Relaxed structures from a DFT study of Ga on Al's site at the threading screw (c-type) dislocation in AlN (P63mc)

They can include metastable forms and reference structures, such as a clean host or a free molecule. Learned potentials proposed many of the starting structures, and made any amorphous part.

The defect in the dipole's cell (Al335GaN336, charge -2), relaxed in r2SCAN:
672
Lattice="17.0646 -18.8737 2.4891 20.2065 18.8737 -2.4891 0 0 9.9566" pbc="T T T"
N 17.373 11.679 -1.351
N 26.643 11.682 -1.424
N 15.815 14.363 -1.367
N 20.456 11.696 -1.221
N 23.551 11.696 -1.245
N 18.897 14.414 -1.137
N 22 14.407 -1.072
Al 14.234 9.892 -1.032
Al 26.673 9.875 -0.876
Al 15.786 12.574 -0.86
Al 15.804 7.223 -0.825
Al 17.35 9.894 -0.778
N 20.431 17.116 -0.84
Al 25.122 7.185 -0.738
Al 20.451 9.894 -0.661
Al 23.561 9.89 -0.694
Al 25.116 12.578 -0.685
Al 18.902 7.194 -0.646
Al 22.011 7.193 -0.614
Al 18.889 12.599 -0.649
Al 22.001 12.59 -0.591
Al 17.307 15.305 -0.575
Al 17.352 4.504 -0.549
Al 20.459 4.498 -0.452
Al 23.579 4.494 -0.496
Al 20.434 15.288 -0.426
Al 18.912 1.81 -0.216
Al 22.027 1.806 -0.198
N 31.165 1.911 -0.172
N 4.91 4.507 -0.122
Al 1.782 0.887 0.056
Al 4.885 0.884 0.072
Al 32.704 0.942 0.137
Al 35.926 0.885 0.074
N 32.82 4.529 0.147
N 7.976 4.611 0.09
Al 14.129 -0.922 0.205
Al 23.539 -0.874 0.159
Al 7.93 0.928 0.241
N 9.328 2.071 0.163
Al 26.606 -0.914 0.325
Ga 29.571 -0.897 0.328
N 9.596 7.2 0.401
Al 15.776 -3.579 0.499
Al 6.446 3.595 0.47
N 11.156 9.881 0.545
N 11.07 -4.499 0.597
Al 25.104 -3.58 0.56
N 11.155 4.496 0.588
N 29.777 -4.522 0.657
Al 11.058 1.497 0.666
N 29.672 4.501 0.659
Al 12.671 -3.529 0.823
Al 31.295 3.528 0.825
Al 7.976 6.347 0.804
N 12.709 7.195 0.759
Al 26.62 -6.331 0.906
Al 9.442 3.768 0.877
N 28.182 7.199 0.88
N 14.262 9.884 0.87
N 7.976 -4.487 1.049
Al 28.138 -3.67 0.976
N 31.366 -1.848 0.993
N 12.87 1.956 1.041
N 26.632 9.882 1.023
N 15.822 12.58 1.035
N 14.281 4.548 1.1
N 26.591 4.513 1.141
N 15.818 7.202 1.076
N 17.366 9.891 1.121
Al 11.132 -6.287 1.174
N 9.555 -1.743 1.214
Al 11.117 6.3 1.166
N 25.073 7.201 1.156
N 20.451 9.897 1.239
N 23.539 9.902 1.206
N 25.092 12.598 1.217
Al 9.573 -8.997 1.311
Al 29.745 -6.291 1.255
N 4.897 -4.474 1.333
Al 29.774 6.268 1.265
N 18.902 7.18 1.254
N 21.992 7.188 1.287
Al 12.676 8.995 1.314
N 18.91 12.608 1.251
N 21.999 12.606 1.309
N 17.37 15.323 1.32
N 17.347 4.47 1.351
N 20.441 4.473 1.449
N 23.534 4.484 1.406
Al 8.015 -6.304 1.545
Al 9.563 -3.624 1.506
N 6.423 -1.774 1.516
N 34.355 -1.721 1.548
N 28.051 1.806 1.518
Al 28.222 8.979 1.464
Al 14.235 11.684 1.454
N 20.456 15.308 1.473
Al 31.268 -3.573 1.554
N 3.339 -1.767 1.645
N 15.771 1.746 1.588
N 25.032 1.781 1.612
Al 12.703 3.677 1.559
Al 14.237 6.342 1.575
Al 26.652 6.308 1.649
Al 15.791 9.004 1.613
N 18.882 1.767 1.685
N 21.982 1.77 1.705
Al 28.163 3.648 1.653
Al 25.102 8.989 1.719
Al 17.344 11.687 1.725
Al 26.651 11.652 1.659
Al 15.792 14.379 1.68
Al 17.337 6.296 1.815
Al 18.895 8.989 1.794
Al 21.999 8.993 1.833
Al 23.551 11.688 1.833
Al 6.462 -3.61 1.904
Al 15.775 3.606 1.921
Al 20.447 6.293 1.92
Al 23.553 6.298 1.875
Al 20.443 11.692 1.855
Al 18.88 14.394 1.938
N 17.312 -0.93 2.003
N 20.439 -0.924 2.004
N 1.788 0.929 1.956
N 4.893 0.931 1.977
N 35.933 0.944 1.969
Al 25.107 3.613 1.994
Al 21.994 14.384 2.004
Al 3.347 -3.597 2.055
N 14.103 -0.976 2.126
N 23.563 -0.924 2.065
Al 32.693 -0.881 2.147
N 7.936 0.939 2.105
N 32.707 1.043 2.062
Al 18.888 3.6 2.087
Al 21.999 3.601 2.11
Al 7.875 -0.887 2.215
N 26.694 -0.924 2.21
Al 10.673 -0.73 2.19
Al 14.14 0.946 2.193
Al 20.432 17.077 2.236
N 18.864 -14.373 2.306
N 18.881 -3.609 2.272
N 22 -3.609 2.299
Al 1.775 -0.906 2.342
Al 4.879 -0.911 2.317
Al 35.911 -0.898 2.314
Al 29.289 0.497 2.259
Al 17.323 0.91 2.348
Al 26.522 0.913 2.314
N 15.74 -14.367 2.38
N 20.436 -6.291 2.448
N 15.759 -3.616 2.395
Al 20.439 0.911 2.391
Al 23.534 0.918 2.403
N 10.96 0.987 2.419
N 6.467 3.619 2.376
N 17.314 -11.683 2.494
N 20.425 -11.676 2.474
N 18.876 -8.985 2.515
N 17.324 -6.295 2.494
N 25.121 -3.608 2.464
N 23.521 -11.648 2.601
N 15.769 -8.995 2.622
N 21.983 -8.974 2.555
N 23.553 -6.295 2.553
Al 3.337 1.781 2.65
N 14.199 -11.666 2.664
N 25.102 -8.996 2.741
N 14.212 -6.335 2.688
N 12.643 -3.68 2.728
Al 15.752 -1.767 2.736
Al 18.886 -1.779 2.68
Al 22.009 -1.778 2.709
Al 34.361 1.783 2.705
N 9.549 3.69 2.737
N 31.286 3.743 2.719
N 8.021 6.321 2.704
Al 17.302 -15.294 2.836
Al 20.41 -15.295 2.834
N 26.66 -6.325 2.804
Al 25.153 -1.764 2.841
Al 6.424 1.784 2.761
N 12.641 -8.987 2.874
Al 20.444 -4.472 2.927
N 28.227 -3.667 2.876
Al 14.188 -15.294 2.977
Al 18.87 -12.597 3.013
N 11.068 -11.672 2.973
Al 17.338 -4.476 2.973
Al 23.555 -4.469 3.024
Al 9.488 1.844 3.039
Al 4.899 4.484 2.953
Al 15.766 -12.597 3.104
Al 21.966 -12.587 3.07
Al 17.333 -9.898 3.133
Al 20.428 -9.885 3.103
Al 18.888 -7.181 3.072
Al 21.986 -7.171 3.106
N 11.086 -6.298 3.075
N 29.908 -1.023 3.108
N 11.158 6.271 3.067
Al 23.516 -9.869 3.224
N 9.533 -8.984 3.209
Al 15.795 -7.203 3.19
N 29.788 -6.304 3.159
Al 14.249 -4.537 3.177
Al 31.334 1.994 3.248
Al 7.972 4.519 3.221
Al 32.884 4.547 3.199
N 29.735 6.323 3.165
N 12.711 8.963 3.215
Al 12.663 -12.586 3.342
Al 14.229 -9.89 3.309
Al 25.083 -7.192 3.288
Al 26.634 -4.509 3.3
Al 12.733 -1.957 3.315
N 7.957 -6.328 3.445
N 9.425 -3.725 3.376
Al 28.367 -1.875 3.357
N 28.19 9 3.364
N 14.276 11.656 3.354
Al 26.635 -9.878 3.476
Al 12.68 -7.202 3.47
N 31.364 -3.571 3.459
N 12.673 3.52 3.458
N 28.045 3.825 3.498
N 14.252 6.267 3.47
Al 9.564 7.189 3.472
N 15.815 8.967 3.512
Al 11.12 -9.901 3.609
Al 28.197 -7.188 3.587
N 26.591 6.363 3.551
N 25.075 9.01 3.62
Al 11.126 9.884 3.625
N 17.381 11.664 3.621
N 26.635 11.676 3.561
N 15.87 14.342 3.566
Al 11.104 -4.512 3.662
Al 29.775 -4.51 3.748
N 29.593 1.515 3.716
Al 11.073 4.493 3.684
Al 29.749 4.519 3.732
N 17.352 6.265 3.714
N 18.911 8.97 3.693
N 21.996 8.988 3.735
N 23.547 11.706 3.734
Al 9.567 -7.21 3.831
N 6.428 -3.576 3.814
N 10.966 -1.379 3.791
N 15.79 3.561 3.812
N 20.446 6.273 3.82
N 23.53 6.288 3.777
Al 12.664 7.188 3.849
N 20.459 11.692 3.756
N 18.917 14.397 3.841
N 25.069 3.593 3.906
Al 28.217 7.202 3.948
N 22.008 14.409 3.906
N 3.34 -3.57 3.955
N 18.889 3.572 3.985
N 21.982 3.575 4.01
Al 14.232 9.878 3.951
N 7.903 -0.871 4.061
N 32.865 -0.804 4.061
N 14.134 0.866 4.109
Al 26.662 9.879 4.106
Al 15.803 12.562 4.109
N 20.46 17.111 4.139
Al 7.965 -4.595 4.164
Al 9.287 -2.056 4.199
Al 31.219 -1.758 4.207
N 1.794 -0.875 4.241
N 4.879 -0.877 4.217
N 35.968 -0.863 4.209
N 17.316 0.877 4.241
N 26.533 0.874 4.167
Al 27.934 2.091 4.214
Al 14.202 4.488 4.154
Al 15.78 7.189 4.153
Al 25.086 7.232 4.245
Al 17.345 9.879 4.199
N 20.432 0.882 4.29
N 23.521 0.885 4.304
Al 12.48 1.773 4.275
Al 26.597 4.623 4.281
Al 18.889 7.188 4.331
Al 20.446 9.892 4.317
Al 23.549 9.904 4.286
Al 18.895 12.587 4.329
Al 25.114 12.585 4.294
Al 4.895 -4.501 4.411
Al 17.32 4.493 4.427
Al 21.994 7.198 4.365
Al 22 12.593 4.389
Al 17.338 15.276 4.409
Al 20.439 4.498 4.526
Al 23.542 4.506 4.483
N 15.815 -1.822 4.632
N 18.904 -1.808 4.579
N 22.018 -1.809 4.607
Al 34.361 -1.78 4.599
N 3.381 1.811 4.55
Al 15.718 1.803 4.608
N 34.482 1.853 4.592
Al 20.445 15.284 4.552
N 17.308 -15.254 4.736
N 20.422 -15.261 4.734
Al 3.336 -1.805 4.729
Al 6.426 -1.809 4.65
N 25.163 -1.812 4.743
N 6.515 1.807 4.663
N 20.453 -4.494 4.828
Al 18.872 1.808 4.755
Al 21.987 1.811 4.792
Al 25.084 1.816 4.754
N 14.19 -15.231 4.871
N 18.877 -12.574 4.914
N 17.341 -4.502 4.873
N 23.574 -4.498 4.928
N 9.697 1.851 4.897
N 4.937 4.497 4.856
N 15.763 -12.564 5.004
N 21.984 -12.572 4.971
N 17.333 -9.89 5.032
N 20.438 -9.881 5.004
N 18.891 -7.19 4.973
N 22 -7.185 5.008
Al 1.813 0.888 5.034
Al 35.994 0.893 5.043
Al 17.289 -17.089 5.134
N 23.542 -9.88 5.123
N 15.795 -7.22 5.089
N 14.274 -4.609 5.073
N 12.918 -2.07 5.148
Al 17.36 -0.881 5.075
Al 20.461 -0.882 5.079
Al 23.579 -0.88 5.126
Al 4.927 0.88 5.061
N 31.619 2.13 5.056
N 8.056 4.509 5.112
N 32.923 4.647 5.093
N 12.655 -12.514 5.232
N 14.215 -9.865 5.207
N 25.108 -7.212 5.186
N 26.675 -4.543 5.188
Al 14.315 -0.927 5.231
Al 8.123 0.921 5.17
Al 32.969 0.942 5.17
N 28.337 -1.858 5.276
Al 26.727 -0.892 5.318
Al 18.863 -14.396 5.383
N 26.666 -9.897 5.375
N 12.653 -7.197 5.373
Al 18.902 -3.575 5.35
Al 22.008 -3.574 5.377
N 9.609 7.185 5.37
Al 15.759 -14.393 5.46
N 11.093 -9.875 5.509
N 28.234 -7.216 5.487
Al 20.444 -6.273 5.526
Al 15.802 -3.594 5.461
Al 29.902 1.476 5.531
Al 6.473 3.577 5.464
N 11.156 9.867 5.523
Al 17.329 -11.696 5.572
Al 20.423 -11.688 5.551
Al 18.886 -8.984 5.592
Al 21.98 -8.974 5.635
Al 17.348 -6.283 5.568
Al 23.546 -6.275 5.631
N 11.093 -4.496 5.563
N 29.827 -4.545 5.636
Al 25.119 -3.576 5.55
Al 11.186 -1.5 5.644
N 11.179 4.494 5.578
N 29.745 4.524 5.622
Al 14.233 -11.67 5.739
Al 23.511 -11.673 5.688
Al 15.799 -8.999 5.701
N 9.54 -7.193 5.731
N 12.706 7.181 5.746
Al 25.081 -8.991 5.818
Al 14.273 -6.346 5.78
Al 9.578 3.524 5.799
Al 8.016 6.29 5.775
N 14.264 9.869 5.848
Al 26.64 -6.305 5.878
Al 12.804 -3.768 5.859
Al 28.207 -3.63 5.912
Al 31.454 3.767 5.857
N 28.189 7.213 5.85
Al 12.68 -8.993 5.951
N 9.376 -1.957 6.012
N 28.071 1.945 6.043
N 14.271 4.482 6.037
N 15.813 7.181 6.049
N 26.645 9.904 6.006
N 15.851 12.529 6.009
Al 11.124 -11.677 6.058
Al 11.132 -6.3 6.139
N 7.966 -4.547 6.068
N 31.421 -1.849 6.106
N 25.081 7.214 6.146
N 17.373 9.869 6.098
N 12.691 1.739 6.205
N 26.619 4.553 6.181
Al 11.115 6.28 6.156
Al 29.782 6.289 6.237
N 18.906 7.175 6.232
N 20.456 9.893 6.219
N 23.544 9.908 6.187
N 18.918 12.597 6.232
N 25.103 12.61 6.194
Al 9.575 -8.991 6.287
Al 29.75 -6.303 6.257
N 4.899 -4.466 6.311
N 17.349 4.473 6.329
N 21.997 7.187 6.267
Al 12.677 8.984 6.293
N 22.006 12.608 6.289
N 17.377 15.297 6.316
N 20.45 4.472 6.428
N 23.546 4.478 6.383
Al 28.23 8.991 6.441
Al 14.239 11.672 6.425
Al 8.01 -6.34 6.547
Al 9.543 -3.678 6.531
Al 31.345 -3.657 6.502
N 34.44 -1.771 6.502
N 6.474 -1.745 6.547
N 15.823 1.774 6.512
Al 12.684 3.62 6.494
Al 14.233 6.299 6.53
N 20.465 15.307 6.452
N 3.361 -1.762 6.631
N 25.139 1.76 6.65
Al 28.211 3.635 6.611
Al 15.79 8.988 6.587
Al 26.674 11.685 6.637
Al 29.939 -0.986 6.727
N 18.903 1.771 6.657
N 22.01 1.772 6.691
Al 26.667 6.337 6.657
Al 25.11 9.004 6.703
Al 17.36 11.659 6.706
Al 15.834 14.295 6.694
Al 17.34 6.295 6.794
Al 18.902 8.981 6.773
Al 22.006 8.993 6.813
Al 20.452 11.689 6.835
Al 23.561 11.695 6.811
Al 6.47 -3.603 6.884
N 1.825 0.93 6.935
N 36.005 0.94 6.947
Al 15.784 3.61 6.899
Al 20.453 6.291 6.899
Al 23.562 6.296 6.853
Al 18.896 14.386 6.92
N 17.341 -17.051 7.031
Al 3.354 -3.594 7.038
N 17.353 -0.929 6.981
N 20.454 -0.922 6.98
N 23.563 -0.928 7.022
N 4.942 0.933 6.956
N 32.991 0.944 7.029
Al 25.128 3.609 6.979
Al 22.005 14.387 6.983
N 14.307 -0.941 7.096
Al 32.884 -0.893 7.128
N 30.119 0.73 7.118
N 8.148 0.976 7.091
Al 18.897 3.602 7.062
Al 22.012 3.601 7.094
Al 8.104 -0.945 7.157
N 26.702 -0.932 7.215
Al 11.58 0.717 7.179
Al 14.373 0.885 7.208
Al 20.438 17.078 7.215
N 18.884 -14.371 7.284
N 18.892 -3.608 7.252
N 22.002 -3.609 7.278
Al 1.798 -0.905 7.322
Al 4.92 -0.908 7.301
Al 35.952 -0.902 7.29
Al 17.364 0.913 7.322
Al 26.824 0.984 7.29
N 15.774 -14.352 7.359
N 20.441 -6.295 7.426
N 15.781 -3.618 7.367
N 25.116 -3.616 7.449
N 11.28 -0.999 7.405
Al 20.463 0.912 7.368
Al 23.59 0.913 7.372
N 6.49 3.617 7.36
N 17.328 -11.676 7.472
N 20.438 -11.681 7.453
N 18.883 -8.986 7.493
N 21.991 -8.987 7.535
N 17.333 -6.297 7.47
N 23.551 -6.302 7.531
N 23.545 -11.683 7.585
N 14.228 -11.628 7.639
N 15.78 -8.982 7.602
Al 3.369 1.783 7.626
N 25.1 -9.016 7.715
N 14.228 -6.32 7.682
N 12.699 -3.693 7.719
Al 18.907 -1.778 7.662
Al 22.013 -1.775 7.685
Al 6.498 1.767 7.698
Al 34.449 1.783 7.723
N 9.607 3.677 7.704
N 31.326 3.661 7.702
N 8.034 6.332 7.667
Al 17.325 -15.291 7.816
Al 20.43 -15.296 7.811
N 26.643 -6.369 7.771
N 28.182 -3.796 7.77
Al 15.822 -1.784 7.757
Al 25.118 -1.754 7.802
Al 14.227 -15.277 7.944
N 12.648 -8.972 7.852
Al 17.349 -4.481 7.949
Al 20.448 -4.476 7.907
Al 31.352 1.755 7.917
Al 4.912 4.478 7.935
Al 18.88 -12.596 7.992
N 11.089 -11.649 7.962
N 11.09 -6.271 8.04
Al 23.549 -4.476 8.006
Al 12.758 -1.849 8.027
Al 15.78 -12.585 8.08
Al 21.978 -12.598 8.052
Al 17.339 -9.893 8.113
Al 20.433 -9.89 8.082
Al 18.892 -7.183 8.051
Al 21.987 -7.18 8.086
N 11.162 6.293 8.058
N 29.734 6.255 8.138
Al 23.524 -9.894 8.201
N 9.539 -8.962 8.189
Al 15.805 -7.196 8.177
N 29.782 -6.325 8.152
Al 14.276 -4.52 8.205
Al 8 4.533 8.15
Al 32.887 4.491 8.212
N 12.714 8.977 8.193
Al 12.709 -12.523 8.335
Al 14.241 -9.867 8.291
Al 25.071 -7.217 8.266
Al 26.607 -4.571 8.274
Al 28.08 -2.032 8.27
Al 9.517 1.954 8.288
N 28.197 8.975 8.342
N 14.271 11.666 8.325
Al 12.684 -7.189 8.445
N 7.997 -6.268 8.442
N 31.446 -3.774 8.377
N 9.574 -3.523 8.43
N 29.827 -1.55 8.44
N 12.825 3.721 8.363
N 14.293 6.324 8.431
Al 26.635 -9.895 8.452
N 28.207 3.441 8.529
N 26.649 6.269 8.548
Al 9.566 7.194 8.455
N 15.824 8.99 8.487
Al 11.124 -9.881 8.592
Al 28.19 -7.203 8.569
Al 11.145 4.509 8.645
N 25.095 8.983 8.599
Al 11.125 9.883 8.602
Al 11.173 -4.495 8.66
Al 29.755 -4.5 8.71
Al 29.802 4.429 8.718
N 17.365 6.276 8.696
N 18.914 8.977 8.674
N 22.003 8.985 8.713
Al 9.584 -7.189 8.822
N 6.457 -3.56 8.776
N 11.284 1.373 8.775
N 15.822 3.575 8.808
N 20.457 6.274 8.799
N 23.548 6.274 8.751
Al 12.681 7.204 8.815
N 3.356 -3.568 8.936
N 25.098 3.566 8.868
Al 28.238 7.172 8.94
N 32.894 -0.877 8.99
N 18.911 3.574 8.962
N 22.006 3.575 8.992
Al 8.042 -4.488 9.123
Al 31.455 -2.046 9.122
N 8.109 -0.865 9.073
N 14.349 0.868 9.054
Al 9.761 -1.773 9.238
N 1.805 -0.876 9.222
N 4.927 -0.875 9.194
N 35.968 -0.87 9.192
N 17.373 0.879 9.222
N 26.75 0.869 9.218
Al 12.962 2.053 9.186
Al 26.71 4.458 9.216
Al 14.283 4.594 9.153
N 20.461 0.882 9.266
N 23.573 0.876 9.264
Al 4.923 -4.489 9.387
N 3.345 1.812 9.525
Al 6.523 -1.801 9.569
N 18.877 -1.806 9.563
N 21.991 -1.807 9.587
Al 34.375 -1.785 9.602
Al 28.403 1.669 9.632
N 6.433 1.824 9.593
Al 15.822 1.81 9.648
N 34.357 1.817 9.627
N 17.326 -15.253 9.717
N 20.437 -15.259 9.712
Al 3.363 -1.801 9.7
N 15.739 -1.807 9.659
N 25.069 -1.817 9.7
Al 25.172 1.801 9.669
N 14.216 -15.243 9.849
N 20.439 -4.494 9.807
N 18.879 -12.571 9.893
N 17.316 -4.495 9.852
N 23.556 -4.505 9.906
N 12.559 -1.854 9.885
N 15.766 -12.561 9.981
N 21.988 -12.576 9.952
N 17.325 -9.881 10.013
N 20.435 -9.881 9.983
N 18.88 -7.186 9.953
N 21.992 -7.187 9.986
Al 17.326 -17.088 10.118
N 23.537 -9.884 10.099
N 15.769 -7.193 10.075
N 14.195 -4.513 10.096
N 27.946 -2.077 10.092
Al 17.323 -0.879 10.065
Al 20.441 -0.881 10.06
N 12.659 -12.551 10.232
N 14.208 -9.869 10.19
N 25.091 -7.231 10.165
N 26.631 -4.602 10.173
N 12.638 -7.193 10.343
Al 18.886 -3.574 10.329
Al 15.769 -14.388 10.434
Al 18.874 -14.393 10.362
N 26.664 -9.897 10.354
Al 21.996 -3.574 10.355
Al 17.328 -11.69 10.55
Al 20.426 -11.688 10.53
N 11.088 -9.89 10.49
N 28.223 -7.222 10.47
Al 20.436 -6.272 10.504
Al 18.882 -8.981 10.571
Al 21.977 -8.975 10.611
Al 17.335 -6.276 10.551
Al 23.539 -6.278 10.608
Al 14.231 -11.679 10.725
Al 23.516 -11.675 10.658
Al 15.785 -8.987 10.682
N 9.542 -7.192 10.719
Al 25.075 -8.999 10.797
Al 14.23 -6.296 10.754
Al 12.673 -8.992 10.93
Al 11.116 -11.703 11.032
N 17.293 -17.059 12.019
